Relaxed structures: R-3m RbTbSe2(10-11) on P63mc ZnO(10-10)

2 cells of RbTbSe2(10-11) on 4 of ZnO(10-10), with [01-1-1] along [2-42-3]; the film is strained by +2.3% and −2.5% in the plane and +0.3% along its normal. The learned potential PET-MAD placed the film on the substrate, for up to three pairs of terminations. DFT then relaxed up to 6 Å on each side of the interface, with the rest of the substrate held and the rest of the film rigid, and the same atoms of each slab alone.

The interface (64 O, 10 Rb, 20 Se, 10 Tb and 64 Zn atoms), relaxed in r2SCAN+rVV10:
168
Lattice="6.4641 5.2019 0 -6.4641 5.2019 0 0 0 53.76" pbc="T T F"
O -1.619 3.217 6.889
O 1.613 3.217 6.889
O -1.619 8.418 6.889
O 1.613 8.418 6.889
Zn -4.855 5.027 7.213
Zn -1.623 5.027 7.213
Zn 1.609 5.027 7.213
Zn 4.841 5.027 7.213
Zn -3.235 2.608 7.691
Zn -0.003 2.608 7.691
Zn 3.229 2.608 7.691
Zn -0.003 7.809 7.691
O -0.007 0.644 7.818
O -3.239 5.846 7.818
O -0.007 5.845 7.818
O 3.225 5.846 7.818
O -3.233 3.234 9.648
O -0.001 3.234 9.648
O 3.231 3.235 9.648
O -0.001 8.436 9.648
Zn -3.234 5.194 9.72
Zn -0.002 5.194 9.72
Zn 3.231 5.194 9.72
Zn -0.002 10.396 9.72
Zn -1.617 2.624 10.565
Zn 1.615 2.624 10.565
O -4.849 5.846 10.597
O -1.617 5.846 10.597
O 1.615 5.846 10.597
O 4.847 5.846 10.597
Zn -1.617 7.826 10.565
Zn 1.615 7.826 10.565
O -1.616 3.228 12.451
O 1.616 3.228 12.451
Zn -4.848 5.204 12.451
Zn -1.616 5.204 12.451
Zn 1.616 5.204 12.451
Zn 4.848 5.204 12.451
O -1.616 8.43 12.451
O 1.616 8.43 12.451
O 0 0.627 13.384
Zn -3.232 2.603 13.384
Zn 0 2.603 13.384
Zn 3.232 2.603 13.384
O -3.232 5.829 13.384
O 0 5.829 13.384
O 3.232 5.829 13.384
Zn 0 7.805 13.384
Zn 0 0.002 15.25
O -3.232 3.228 15.25
O 0 3.228 15.25
O 3.232 3.228 15.25
Zn -3.232 5.204 15.25
Zn 0 5.204 15.25
Zn 3.232 5.204 15.25
O 0 8.43 15.25
Zn -1.616 2.603 16.183
Zn 1.616 2.603 16.183
O -4.848 5.829 16.183
O -1.616 5.829 16.183
O 1.616 5.829 16.183
O 4.848 5.829 16.183
Zn -1.616 7.805 16.183
Zn 1.616 7.805 16.183
O -1.616 3.228 18.049
O 1.616 3.228 18.049
Zn -4.848 5.204 18.049
Zn -1.616 5.204 18.049
Zn 1.616 5.204 18.049
Zn 4.848 5.204 18.049
O -1.616 8.43 18.049
O 1.616 8.43 18.049
O 0 0.627 18.982
Zn -3.232 2.603 18.982
Zn 0 2.603 18.982
Zn 3.232 2.603 18.982
O -3.232 5.829 18.982
O 0 5.829 18.982
O 3.232 5.829 18.982
Zn 0 7.805 18.982
Zn 0 0.002 20.848
O -3.232 3.228 20.848
O 0 3.228 20.848
O 3.232 3.228 20.848
Zn -3.232 5.204 20.848
Zn 0 5.204 20.848
Zn 3.232 5.204 20.848
O 0 8.43 20.848
Zn -1.616 2.603 21.781
Zn 1.616 2.603 21.781
O -4.848 5.829 21.781
O -1.616 5.829 21.781
O 1.616 5.829 21.781
O 4.848 5.829 21.781
Zn -1.616 7.805 21.781
Zn 1.616 7.805 21.781
O 1.614 3.256 23.634
Zn -4.802 5.191 23.638
Zn -1.612 5.193 23.642
Zn 4.843 5.213 23.636
O -1.569 8.438 23.626
O -1.657 3.225 23.657
Zn 1.595 5.249 23.703
O 1.598 8.426 23.657
Zn -3.202 7.726 24.419
O 0.031 0.665 24.472
Zn -0.012 2.631 24.519
O 3.252 5.878 24.522
O -3.204 5.764 24.636
O -0.061 5.828 24.628
Zn 0.003 7.79 24.619
Zn 3.185 7.833 24.623
O 3.326 3.191 26.231
Zn -6.343 5.189 26.298
O -0.084 3.298 26.43
Zn 3.344 5.16 26.408
O 0.071 8.404 26.517
O -3.328 3.248 26.574
Zn -3.208 5.25 26.598
Zn -0.144 5.279 26.58
Zn -1.673 2.425 27.029
Zn 1.655 2.674 26.977
O 1.644 5.584 27.091
O 4.982 5.804 27.195
O -4.845 6.004 27.244
Zn -1.624 7.893 27.329
Zn 1.603 7.46 27.456
O -1.678 5.916 27.745
Se 3.906 3.76 29.345
Rb -6.117 5.006 29.294
Se 1.007 6.942 29.801
Tb -1.768 6.374 30.051
Tb 1.558 4.195 30.658
Se -1.149 3.858 31.253
Se -4.399 6.608 31.437
Rb 5.327 5.774 32.253
Rb 2.194 8.44 32.357
Se -1.03 7.524 33.02
Se 2.238 5.011 33.176
Tb 2.786 2.279 34.051
Tb -0.522 4.932 34.052
Se 0.036 2.234 35.014
Se -3.196 4.835 35.014
Rb 3.366 6.626 35.857
Rb 0.134 9.227 35.857
Se 3.463 3.218 36.7
Se 0.231 5.819 36.7
Tb 0.772 3.152 37.665
Tb -2.46 5.753 37.665
Se -1.917 3.083 38.632
Se -5.149 5.684 38.632
Rb 4.645 4.873 39.475
Rb 1.412 7.474 39.475
Se 1.51 4.066 40.317
Se -1.722 6.668 40.317
Tb -1.193 4.016 41.271
Tb -4.41 6.63 41.28
Se -0.702 1.28 42.123
Se -3.945 3.902 42.136
Rb 2.567 5.696 43.195
Rb -0.576 8.223 43.269
Se -0.568 4.858 43.948
Se 2.709 2.3 44.004
Tb -0.108 2.101 44.687
Tb -3.342 4.66 44.729
Se -2.63 2.229 45.849
Se -5.85 4.906 45.896
Rb 3.98 4.309 46.882

The strained slab of R-3m RbTbSe2(10-11) alone (10 Rb, 20 Se and 10 Tb atoms), relaxed in r2SCAN+rVV10:
40
Lattice="6.4641 5.2019 0 -6.4641 5.2019 0 0 0 32" pbc="T T F"
Rb -5.659 4.642 6.784
Se 4.178 4.029 7.764
Se 0.962 6.702 7.814
Tb 1.669 4.271 8.955
Tb -1.56 6.836 8.988
Se -1.104 4.073 9.714
Se -4.381 6.63 9.658
Rb 5.367 5.921 10.395
Rb 2.225 8.444 10.472
Se 2.285 5.043 11.531
Se -0.959 7.668 11.541
Tb 2.744 2.306 12.396
Tb -0.475 4.921 12.4
Se 0.054 2.266 13.352
Se -3.178 4.867 13.352
Rb 3.383 6.657 14.195
Rb 0.151 9.258 14.195
Se 3.481 3.249 15.037
Se 0.249 5.85 15.037
Tb 0.79 3.183 16.003
Tb -2.443 5.784 16.003
Se -1.899 3.114 16.97
Se -5.131 5.715 16.97
Rb 4.662 4.905 17.812
Rb 1.43 7.506 17.812
Se 1.528 4.098 18.655
Se -1.704 6.699 18.655
Tb -1.175 4.047 19.609
Tb -4.393 6.662 19.617
Se -0.685 1.311 20.461
Se -3.928 3.933 20.474
Rb 2.585 5.727 21.533
Rb -0.558 8.254 21.606
Se 2.727 2.331 22.342
Se -0.551 4.889 22.286
Tb -0.09 2.132 23.025
Tb -3.324 4.691 23.067
Se -2.612 2.26 24.187
Se -5.833 4.937 24.234
Rb 3.998 4.34 25.219
